Relaxed crystal structures

LiC5 (Cmmm), relaxed in r2SCAN:
{"group": "Cmmm", "cell": {"a": 12.481, "b": 4.314, "c": 3.694}, "sites": [["Li", "4g", 0.3823, 0, 0], ["C", "4j", 0, 0.3318, 0.5], ["C", "8q", 0.1002, 0.1662, 0.5], ["C", "8q", 0.2001, 0.3332, 0.5]]}

KC5 (Pmmm), relaxed in r2SCAN:
{"group": "Pmmm", "cell": {"a": 12.454, "b": 4.315, "c": 5.372}, "sites": [["K", "1a", 0, 0, 0], ["K", "1b", 0.5, 0, 0], ["K", "2k", 0.2649, 0.5, 0], ["C", "2n", 0, 0.3329, 0.5], ["C", "4z", 0.0999, 0.1672, 0.5], ["C", "4z", 0.1999, 0.3331, 0.5], ["C", "4z", 0.2998, 0.167, 0.5], ["C", "4z", 0.4, 0.3326, 0.5], ["C", "2p", 0.5, 0.1665, 0.5]]}

K2B3C13 (P6/mmm), relaxed in r2SCAN:
{"group": "P6/mmm", "cell": {"a": 10.212, "c": 5.356}, "sites": [["K", "1a", 0, 0, 0], ["K", "3f", 0.5, 0, 0], ["C", "6m", 0.0803, 0.1606, 0.5], ["B", "6m", 0.1668, 0.3336, 0.5], ["C", "2d", "1/3", "2/3", 0.5], ["C", "6m", 0.4163, 0.8326, 0.5], ["C", "12q", 0.4212, 0.0819, 0.5]]}

Cs2B3C13 (P6/mmm), relaxed in r2SCAN:
{"group": "P6/mmm", "cell": {"a": 10.212, "c": 6.057}, "sites": [["Cs", "1a", 0, 0, 0], ["Cs", "3f", 0.5, 0, 0], ["C", "6m", 0.0802, 0.1604, 0.5], ["B", "6m", 0.1668, 0.3336, 0.5], ["C", "2d", "1/3", "2/3", 0.5], ["C", "6m", 0.4164, 0.8328, 0.5], ["C", "12q", 0.4212, 0.0819, 0.5]]}

Cs2B3C13 (Cmmm), relaxed in r2SCAN:
{"group": "Cmmm", "cell": {"a": 10.206, "b": 17.696, "c": 6.068}, "sites": [["Cs", "4g", 0.2378, 0, 0], ["Cs", "4i", 0, 0.2633, 0], ["B", "4j", 0, 0.1667, 0.5], ["B", "8q", 0.2503, 0.0836, 0.5], ["C", "4j", 0, 0.0801, 0.5], ["C", "8q", 0.1202, 0.0401, 0.5], ["C", "4j", 0, 0.3334, 0.5], ["C", "4j", 0, 0.4164, 0.5], ["C", "8q", 0.3752, 0.2082, 0.5], ["C", "8q", 0.3803, 0.041, 0.5], ["C", "8q", 0.2515, 0.1698, 0.5], ["C", "8q", 0.1288, 0.2107, 0.5]]}

Rb2B3C13 (P6/mmm), relaxed in r2SCAN:
{"group": "P6/mmm", "cell": {"a": 10.213, "c": 5.682}, "sites": [["Rb", "1a", 0, 0, 0], ["Rb", "3f", 0.5, 0, 0], ["C", "6m", 0.0802, 0.1604, 0.5], ["B", "6m", 0.1668, 0.3336, 0.5], ["C", "2d", "1/3", "2/3", 0.5], ["C", "6m", 0.4163, 0.8326, 0.5], ["C", "12q", 0.4212, 0.0819, 0.5]]}

Cs2B3C13 (Pmm2), relaxed in r2SCAN:
{"group": "Pmm2", "cell": {"a": 5.104, "b": 6.056, "c": 8.851}, "sites": [["Cs", "1a", 0, 0, 0], ["Cs", "1c", 0.5, 0, 0.5045], ["C", "1b", 0, 0.5, 0.3349], ["B", "1b", 0, 0.5, 0.6681], ["B", "1d", 0.5, 0.5, 0.8349], ["B", "1d", 0.5, 0.5, 0.1686], ["C", "1b", 0, 0.5, 0.1695], ["C", "1b", 0, 0.5, 0.8424], ["C", "2f", 0.2402, 0.5, 0.0855], ["C", "2f", 0.2395, 0.5, 0.9236], ["C", "1d", 0.5, 0.5, 0.3379], ["C", "1d", 0.5, 0.5, 0.6587], ["C", "2f", 0.2509, 0.5, 0.4173], ["C", "2f", 0.2552, 0.5, 0.5793]]}

Cs4B5C25 (Amm2), relaxed in r2SCAN:
{"group": "Amm2", "cell": {"a": 6.047, "b": 7.629, "c": 22.023}, "sites": [["Cs", "2a", 0, 0, 0.188], ["Cs", "2a", 0, 0, 0.4091], ["Cs", "2a", 0, 0, 0.5943], ["Cs", "2a", 0, 0, 0.8139], ["B", "2b", 0.5, 0, 0.0825], ["B", "2b", 0.5, 0, 0.2826], ["B", "2b", 0.5, 0, 0.4827], ["B", "2b", 0.5, 0, 0.6826], ["B", "2b", 0.5, 0, 0.883], ["C", "2b", 0.5, 0, 0.1516], ["C", "2b", 0.5, 0, 0.3519], ["C", "2b", 0.5, 0, 0.5517], ["C", "2b", 0.5, 0, 0.7518], ["C", "2b", 0.5, 0, 0.952], ["C", "4e", 0.5, 0.1728, 0.048], ["C", "4e", 0.5, 0.1728, 0.2479], ["C", "4e", 0.5, 0.1731, 0.4481], ["C", "4e", 0.5, 0.1728, 0.6479], ["C", "4e", 0.5, 0.1727, 0.8481], ["C", "4e", 0.5, 0.1667, 0.1825], ["C", "4e", 0.5, 0.1668, 0.3827], ["C", "4e", 0.5, 0.1671, 0.5824], ["C", "4e", 0.5, 0.1666, 0.7827], ["C", "4e", 0.5, 0.1663, 0.9827]]}

Cs4B5C25 (Amm2), relaxed in r2SCAN:
{"group": "Amm2", "cell": {"a": 6.035, "b": 12.737, "c": 13.212}, "sites": [["Cs", "2a", 0, 0, 0.985], ["Cs", "2a", 0, 0, 0.3443], ["Cs", "4d", 0, 0.3169, 0.1752], ["B", "2b", 0.5, 0, 0.7763], ["B", "4e", 0.5, 0.2, 0.8894], ["B", "4e", 0.5, 0.2002, 0.1107], ["C", "4e", 0.5, 0.2015, 0.7745], ["C", "4e", 0.5, 0.4012, 0.7795], ["C", "2b", 0.5, 0, 0.8933], ["C", "4e", 0.5, 0.4024, 0.8895], ["C", "4e", 0.5, 0.0957, 0.9482], ["C", "4e", 0.5, 0.3053, 0.9446], ["C", "2b", 0.5, 0.5, 0.9449], ["C", "4e", 0.5, 0.0959, 0.0562], ["C", "4e", 0.5, 0.3051, 0.0526], ["C", "2b", 0.5, 0.5, 0.0547], ["C", "2b", 0.5, 0, 0.1126], ["C", "4e", 0.5, 0.4007, 0.1087], ["C", "2b", 0.5, 0, 0.2241], ["C", "4e", 0.5, 0.1986, 0.2248], ["C", "4e", 0.5, 0.3966, 0.2179]]}
